Relaxed structures from a DFT study of EtSH adsorbed on aminated monoclinic HfO2(001), with 3.8 bridging NH2 and 3.8 bridging OH per nm²

They can include metastable forms and reference structures, such as a clean host or a free molecule. Learned potentials proposed many of the starting structures, and made any amorphous part.

A slab (C2H30Hf32N8O64S), relaxed in r2SCAN+rVV10 with the first 40 atoms held:
137
Lattice="10.179 0 0 0 10.3684 0 0 0 33" pbc="T T F"
H 4.284 1.05 5.001
H 9.373 1.047 5
H 4.287 6.232 5
H 9.374 6.232 5.001
H 3.098 2.048 5.49
H 8.188 2.046 5.488
H 3.101 7.231 5.486
H 8.187 7.23 5.488
N 3.767 1.36 5.815
N 8.857 1.359 5.814
N 3.769 6.543 5.813
N 8.856 6.543 5.814
O 4.429 3.962 6.258
O 9.518 3.962 6.258
O 4.428 9.146 6.258
O 9.518 9.146 6.258
H 0.518 0.019 6.366
H 5.608 0.019 6.365
H 0.519 5.203 6.365
H 5.607 5.203 6.369
O 1.145 0.739 6.639
O 6.234 0.739 6.64
O 1.146 5.925 6.638
O 6.234 5.923 6.642
Hf 2.993 4.974 7.156
Hf 8.082 4.974 7.157
Hf 2.992 10.159 7.157
Hf 8.082 10.158 7.157
Hf 5.071 2.413 7.383
Hf 10.161 2.412 7.382
Hf 5.071 7.597 7.383
Hf 10.16 7.596 7.383
O 1.775 3.385 7.637
O 6.864 3.384 7.637
O 1.775 8.568 7.637
O 6.864 8.569 7.637
O 3.574 1.24 8.471
O 8.664 1.239 8.471
O 3.574 6.424 8.47
O 8.663 6.423 8.471
O 4.038 3.897 8.773
O 9.128 3.897 8.773
O 4.041 9.082 8.773
O 9.126 9.081 8.777
O 0.781 1.691 9.327
O 5.873 1.69 9.33
O 0.782 6.875 9.328
O 5.87 6.876 9.329
Hf 2.464 2.774 9.655
Hf 7.555 2.776 9.658
Hf 2.465 7.96 9.654
Hf 7.55 7.963 9.66
Hf 4.704 0.22 10.113
Hf 9.787 0.223 10.11
Hf 4.696 5.407 10.108
Hf 9.785 5.408 10.109
O 1.318 4.299 10.366
O 6.409 4.299 10.366
O 1.322 9.489 10.36
O 6.415 9.487 10.377
O 3.131 1.332 11.047
O 3.127 6.517 11.044
O 8.216 6.521 11.046
O 8.214 1.333 11.056
O 3.622 3.839 11.328
O 8.712 3.837 11.328
O 3.628 9.022 11.324
O 8.715 9.029 11.341
O 0.342 0.868 12.01
O 5.431 0.867 12.024
O 0.333 6.05 12.014
O 5.43 6.052 12.01
Hf 2.05 4.947 12.263
Hf 7.147 4.948 12.264
Hf 2.056 10.131 12.261
Hf 7.157 10.141 12.289
Hf 4.282 2.4 12.718
Hf 9.373 2.394 12.725
Hf 4.293 7.586 12.713
Hf 9.375 7.593 12.723
O 0.888 3.466 13.033
O 5.973 3.471 13.033
O 0.908 8.629 13.007
O 5.994 8.645 13.028
O 2.698 1.276 13.612
O 7.799 1.283 13.639
O 2.716 6.456 13.603
O 7.795 6.465 13.607
O 3.179 3.936 13.899
O 8.272 3.941 13.893
O 3.194 9.124 13.886
O 8.294 9.14 13.934
O 10.052 1.813 14.737
O 4.957 7.001 14.749
O 10.059 6.991 14.743
O 4.94 1.827 14.752
Hf 1.673 2.753 14.981
Hf 6.754 2.761 14.981
Hf 1.691 7.919 14.956
Hf 6.766 7.948 14.977
Hf 3.745 0.212 15.216
Hf 3.751 5.39 15.221
Hf 8.835 5.4 15.212
Hf 8.845 0.236 15.31
O 0.543 9.592 15.641
O 0.515 4.442 15.69
O 5.607 4.457 15.699
O 5.603 9.64 15.671
H 6.224 0.002 15.956
H 1.139 5.161 15.982
H 6.234 5.179 15.977
H 1.152 10.31 15.954
O 2.304 1.211 16.147
O 7.325 1.219 16.149
O 2.311 6.392 16.135
O 7.4 6.409 16.13
N 8.056 3.832 16.539
N 3.009 8.978 16.533
N 2.978 3.811 16.555
N 8.035 8.983 16.575
H 3.696 8.286 16.81
H 3.645 3.119 16.876
H 8.767 3.191 16.871
H 8.681 8.27 16.891
H 2.456 4.117 17.368
H 7.539 4.138 17.355
H 2.487 9.211 17.368
H 7.495 9.263 17.384
S 9.748 1.275 17.95
H 0.4 8.768 18.128
H 1.718 0.54 18.409
H 8.638 0.921 18.617
C 0.785 0.36 18.949
C 0.475 9.252 19.102
H 9.71 9.1 19.629
H 1.264 8.759 19.676
H 0.859 0.859 19.916

A slab (C2H30Hf32N8O64S), relaxed in r2SCAN+rVV10 with the first 40 atoms held:
137
Lattice="10.179 0 0 0 10.3684 0 0 0 33" pbc="T T F"
H 4.284 1.05 5.001
H 9.373 1.047 5
H 4.287 6.232 5
H 9.374 6.232 5.001
H 3.098 2.048 5.49
H 8.188 2.046 5.488
H 3.101 7.231 5.486
H 8.187 7.23 5.488
N 3.767 1.36 5.815
N 8.857 1.359 5.814
N 3.769 6.543 5.813
N 8.856 6.543 5.814
O 4.429 3.962 6.258
O 9.518 3.962 6.258
O 4.428 9.146 6.258
O 9.518 9.146 6.258
H 0.518 0.019 6.366
H 5.608 0.019 6.365
H 0.519 5.203 6.365
H 5.607 5.203 6.369
O 1.145 0.739 6.639
O 6.234 0.739 6.64
O 1.146 5.925 6.638
O 6.234 5.923 6.642
Hf 2.993 4.974 7.156
Hf 8.082 4.974 7.157
Hf 2.992 10.159 7.157
Hf 8.082 10.158 7.157
Hf 5.071 2.413 7.383
Hf 10.161 2.412 7.382
Hf 5.071 7.597 7.383
Hf 10.16 7.596 7.383
O 1.775 3.385 7.637
O 6.864 3.384 7.637
O 1.775 8.568 7.637
O 6.864 8.569 7.637
O 3.574 1.24 8.471
O 8.664 1.239 8.471
O 3.574 6.424 8.47
O 8.663 6.423 8.471
O 4.038 3.897 8.774
O 9.128 3.897 8.774
O 4.038 9.082 8.774
O 9.128 9.081 8.775
O 0.783 1.688 9.326
O 5.872 1.69 9.329
O 0.783 6.872 9.327
O 5.871 6.875 9.329
Hf 2.464 2.776 9.657
Hf 7.554 2.776 9.657
Hf 2.464 7.96 9.656
Hf 7.553 7.96 9.658
Hf 4.697 0.223 10.11
Hf 9.787 0.223 10.111
Hf 4.698 5.407 10.11
Hf 9.787 5.407 10.111
O 1.319 4.298 10.371
O 6.41 4.299 10.368
O 1.318 9.48 10.371
O 6.41 9.485 10.369
O 3.128 1.333 11.046
O 8.217 1.332 11.048
O 3.127 6.517 11.047
O 8.217 6.517 11.047
O 3.624 3.84 11.332
O 8.714 3.839 11.332
O 3.624 9.023 11.329
O 8.714 9.024 11.334
O 0.342 0.871 12.012
O 5.428 0.868 12.017
O 0.341 6.056 12.015
O 5.429 6.051 12.012
Hf 2.056 4.949 12.27
Hf 7.147 4.95 12.268
Hf 2.057 10.133 12.269
Hf 7.145 10.133 12.27
Hf 4.289 2.404 12.723
Hf 9.376 2.399 12.722
Hf 4.286 7.584 12.718
Hf 9.379 7.588 12.725
O 0.89 3.468 13.034
O 5.984 3.468 13.035
O 5.985 8.643 13.027
O 0.89 8.658 13.043
O 2.709 1.278 13.61
O 7.797 1.276 13.614
O 2.707 6.463 13.614
O 7.802 6.461 13.612
O 3.187 3.942 13.901
O 8.279 3.938 13.901
O 3.19 9.123 13.898
O 8.275 9.123 13.905
O 4.965 6.994 14.743
O 4.957 1.828 14.758
O 10.05 1.813 14.753
O 10.054 7.001 14.757
Hf 1.679 2.755 14.983
Hf 6.768 2.756 14.988
Hf 1.685 7.945 14.996
Hf 6.762 7.945 14.982
Hf 3.749 0.214 15.224
Hf 8.838 0.21 15.232
Hf 3.751 5.399 15.229
Hf 8.852 5.392 15.222
O 0.53 4.45 15.692
O 5.613 4.451 15.698
O 0.519 9.633 15.705
O 5.619 9.65 15.652
H 1.152 5.17 15.984
H 6.246 5.173 15.961
H 1.142 10.352 15.997
H 6.235 10.362 15.972
O 2.31 1.226 16.137
O 7.405 1.227 16.141
O 2.31 6.401 16.142
O 7.406 6.397 16.134
N 2.986 3.817 16.556
N 8.08 3.822 16.558
N 2.987 9.008 16.552
N 8.053 9.002 16.564
H 3.648 3.119 16.874
H 8.744 3.125 16.874
H 8.719 8.316 16.9
H 3.689 8.359 16.903
H 2.452 4.099 17.37
H 7.569 4.125 17.379
H 2.472 9.328 17.364
H 7.531 9.32 17.373
H 6.24 6.672 17.821
H 5.396 4.337 18.417
H 3.518 6.003 18.387
S 5.483 7.368 18.7
C 4.301 6.047 19.147
C 4.96 4.696 19.352
H 4.222 3.958 19.677
H 5.748 4.753 20.104
H 3.838 6.401 20.07

A slab (C2H30Hf32N8O64S), relaxed in r2SCAN+rVV10 with the first 40 atoms held:
137
Lattice="10.179 0 0 0 10.3684 0 0 0 33" pbc="T T F"
H 4.284 1.05 5.001
H 9.373 1.047 5
H 4.287 6.232 5
H 9.374 6.232 5.001
H 3.098 2.048 5.49
H 8.188 2.046 5.488
H 3.101 7.231 5.486
H 8.187 7.23 5.488
N 3.767 1.36 5.815
N 8.857 1.359 5.814
N 3.769 6.543 5.813
N 8.856 6.543 5.814
O 4.429 3.962 6.258
O 9.518 3.962 6.258
O 4.428 9.146 6.258
O 9.518 9.146 6.258
H 0.518 0.019 6.366
H 5.608 0.019 6.365
H 0.519 5.203 6.365
H 5.607 5.203 6.369
O 1.145 0.739 6.639
O 6.234 0.739 6.64
O 1.146 5.925 6.638
O 6.234 5.923 6.642
Hf 2.993 4.974 7.156
Hf 8.082 4.974 7.157
Hf 2.992 10.159 7.157
Hf 8.082 10.158 7.157
Hf 5.071 2.413 7.383
Hf 10.161 2.412 7.382
Hf 5.071 7.597 7.383
Hf 10.16 7.596 7.383
O 1.775 3.385 7.637
O 6.864 3.384 7.637
O 1.775 8.568 7.637
O 6.864 8.569 7.637
O 3.574 1.24 8.471
O 8.664 1.239 8.471
O 3.574 6.424 8.47
O 8.663 6.423 8.471
O 4.038 3.897 8.773
O 9.128 3.897 8.773
O 4.04 9.082 8.774
O 9.126 9.081 8.778
O 0.781 1.69 9.327
O 5.873 1.689 9.329
O 0.782 6.874 9.328
O 5.871 6.875 9.328
Hf 2.464 2.775 9.655
Hf 7.554 2.776 9.657
Hf 2.465 7.96 9.655
Hf 7.55 7.962 9.66
Hf 4.704 0.22 10.113
Hf 9.787 0.224 10.11
Hf 4.696 5.407 10.108
Hf 9.785 5.408 10.11
O 1.317 4.3 10.366
O 6.408 4.299 10.367
O 1.322 9.486 10.362
O 6.414 9.484 10.379
O 3.131 1.332 11.045
O 3.128 6.517 11.045
O 8.215 6.52 11.047
O 8.215 1.333 11.053
O 3.62 3.84 11.327
O 8.712 3.839 11.327
O 3.628 9.022 11.328
O 8.715 9.028 11.343
O 0.342 0.868 12.009
O 5.432 0.867 12.022
O 0.333 6.052 12.015
O 5.432 6.055 12.009
Hf 2.051 4.948 12.265
Hf 7.148 4.95 12.264
Hf 2.054 10.128 12.262
Hf 7.156 10.139 12.289
Hf 4.277 2.398 12.713
Hf 9.375 2.396 12.721
Hf 4.293 7.585 12.717
Hf 9.375 7.592 12.726
O 0.889 3.468 13.032
O 5.97 3.473 13.031
O 0.906 8.631 13.015
O 5.993 8.647 13.036
O 2.699 1.272 13.605
O 7.8 1.286 13.63
O 2.716 6.456 13.607
O 7.796 6.466 13.612
O 3.181 3.935 13.898
O 8.27 3.943 13.891
O 3.192 9.117 13.894
O 8.291 9.143 13.939
O 4.937 1.824 14.743
O 10.046 1.82 14.735
O 4.967 6.992 14.749
O 10.059 6.987 14.748
Hf 1.676 2.749 14.981
Hf 6.745 2.76 14.969
Hf 1.687 7.922 14.969
Hf 6.771 7.944 14.984
Hf 3.749 0.204 15.216
Hf 3.753 5.387 15.223
Hf 8.839 5.394 15.217
Hf 8.839 0.248 15.305
O 0.533 9.601 15.643
O 0.52 4.441 15.695
O 5.612 4.452 15.707
O 5.602 9.626 15.686
H 1.155 10.322 15.929
H 1.144 5.158 15.986
H 6.239 5.171 15.99
H 6.225 10.365 15.952
O 2.302 1.202 16.13
O 7.298 1.207 16.128
O 2.318 6.394 16.138
O 7.41 6.403 16.141
N 8.074 3.801 16.535
N 2.982 3.804 16.552
N 2.986 8.992 16.55
N 8.054 8.991 16.586
H 8.774 3.124 16.819
H 3.646 3.108 16.868
H 3.653 8.299 16.869
H 8.709 8.28 16.89
H 2.457 4.097 17.368
H 7.569 4.08 17.368
H 7.493 9.236 17.394
H 2.471 9.299 17.367
S 9.918 1.163 18.039
H 0.096 10.245 18.185
H 7.568 0.915 18.381
C 8.402 1.101 19.058
H 8.292 2.114 19.45
H 8.6 9.446 19.787
C 8.49 0.089 20.183
H 7.578 0.116 20.783
H 9.338 0.291 20.838
